Relaxed structures: P63/mmc C(0001) on Pnma BeAl2O4(010)

8 cells of C(0001) on 1 of BeAl2O4(010), with [1-100] along [001]; the film is strained by +3.8% and −4.5% in the plane and −0.2% along its normal. The learned potential PET-MAD placed the film on the substrate, for up to three pairs of terminations. DFT then relaxed up to 6 Å on each side of the interface, with the rest of the substrate held and the rest of the film rigid, and the same atoms of each slab alone.

The slab of Pnma BeAl2O4(010) alone (24 Al, 12 Be and 48 O atoms), relaxed in r2SCAN+rVV10:
84
Lattice="4.4146 0 0 0 9.3773 0 0 0 30.24" pbc="T T F"
O 3.257 8.018 6.876
O 0.931 1.437 7.062
Al 4.34 9.311 7.11
Be 1.858 0.814 8.242
O 3.102 5.615 8.228
O 0.894 4.022 8.286
Al 2.436 7.301 8.313
O 1.136 8.678 8.33
O 3.402 0.886 8.368
Al 0.092 2.456 8.465
Be 0.144 5.353 8.45
Al 2.172 4.665 9.49
O 1.042 6.223 9.46
O 1.134 1.477 9.628
O 3.304 3.137 9.729
Al 0.002 9.361 9.724
O 3.301 7.865 9.805
Al 2.188 2.153 11.047
O 1.258 3.849 11
Be 4.104 3.845 11.013
O 3.343 5.314 10.991
Al 0.031 6.799 11.005
O 0.952 8.513 11.049
O 3.275 0.636 11.056
Be 2.506 8.518 11.066
O 3.34 3.157 12.306
O 3.282 7.845 12.306
Al 0 0 12.389
Al 2.207 4.689 12.389
O 1.133 1.532 12.473
O 1.075 6.221 12.473
O 3.474 0.847 13.754
Be 1.916 0.871 13.754
Al 4.392 2.556 13.754
O 1.067 4.059 13.754
O 3.148 5.536 13.754
Be 0.291 5.56 13.754
Al 2.23 7.244 13.754
O 1.141 8.748 13.754
O 1.133 1.532 15.036
O 1.075 6.221 15.036
Al 0 0 15.119
Al 2.207 4.689 15.119
O 3.34 3.157 15.203
O 3.282 7.845 15.203
O 3.274 0.629 16.485
Al 2.185 2.133 16.485
O 1.267 3.841 16.485
Be 4.123 3.818 16.485
O 3.348 5.318 16.485
Al 0.022 6.821 16.485
O 0.941 8.53 16.485
Be 2.499 8.506 16.485
Al 0 0 17.85
O 3.34 3.157 17.766
Al 2.207 4.689 17.85
O 3.282 7.845 17.766
O 1.133 1.532 17.933
O 1.075 6.221 17.933
Be 1.897 0.843 19.23
O 3.466 0.84 19.242
Al 4.396 2.538 19.193
O 1.067 4.053 19.185
Be 0.297 5.55 19.174
O 3.159 5.552 19.193
Al 2.236 7.266 19.231
O 1.134 8.754 19.251
O 1.093 6.202 20.434
O 1.097 1.554 20.513
Al 2.207 4.705 20.521
O 3.342 3.211 20.614
Al 4.382 0.021 20.753
O 3.245 7.848 20.776
Al 2.303 2.232 21.781
Be 2.354 8.712 21.793
O 1.195 3.805 21.873
O 3.338 5.386 21.908
Al 0.23 6.761 21.929
O 3.103 0.667 21.954
Be 4.066 3.878 22.002
O 0.897 8.447 22.012
Al 2.135 4.756 23.138
O 3.141 3.252 23.182
O 1.043 6.039 23.364

The strained slab of P63/mmc C(0001) alone (64 C atoms), relaxed in r2SCAN+rVV10:
64
Lattice="4.4146 0 0 0 9.3773 0 0 0 25.6" pbc="T T F"
C 2.27 2.054 7.544
C 3.727 2.056 7.545
C 0.061 0.873 7.645
C 1.519 0.873 7.644
C 0.064 3.237 7.641
C 1.521 3.238 7.642
C 2.272 4.399 7.878
C 3.731 4.399 7.878
C 2.268 9.089 7.883
C 3.727 9.089 7.884
C 0.064 5.561 8.117
C 1.523 5.561 8.117
C 0.061 7.927 8.121
C 1.52 7.928 8.121
C 2.27 6.745 8.219
C 3.728 6.743 8.218
C 1.016 1.932 11.047
C 2.472 1.934 11.047
C 0.263 3.111 11.105
C 3.22 3.116 11.106
C 0.266 0.755 11.156
C 3.223 0.758 11.155
C 1.011 4.278 11.295
C 2.47 4.283 11.293
C 1.016 8.97 11.362
C 2.474 8.973 11.362
C 0.263 5.444 11.495
C 3.22 5.447 11.495
C 0.266 7.802 11.542
C 3.223 7.805 11.542
C 1.014 6.621 11.596
C 2.472 6.625 11.597
C 0.209 0.741 14.767
C 1.666 0.741 14.767
C 2.416 1.913 14.767
C 3.874 1.913 14.767
C 0.209 3.085 14.767
C 1.666 3.085 14.767
C 2.416 4.257 14.767
C 3.874 4.257 14.767
C 0.209 5.429 14.767
C 1.666 5.43 14.767
C 2.416 6.602 14.767
C 3.874 6.602 14.767
C 0.209 7.774 14.767
C 1.666 7.774 14.767
C 2.416 8.946 14.767
C 3.874 8.946 14.767
C 0.333 0.731 18.344
C 3.291 0.731 18.344
C 1.083 1.903 18.344
C 2.54 1.903 18.344
C 0.333 3.076 18.344
C 3.291 3.076 18.344
C 1.083 4.248 18.344
C 2.54 4.248 18.344
C 0.333 5.42 18.344
C 3.291 5.42 18.344
C 1.083 6.592 18.344
C 2.54 6.592 18.344
C 0.333 7.764 18.344
C 3.291 7.764 18.344
C 1.083 8.936 18.344
C 2.54 8.936 18.344
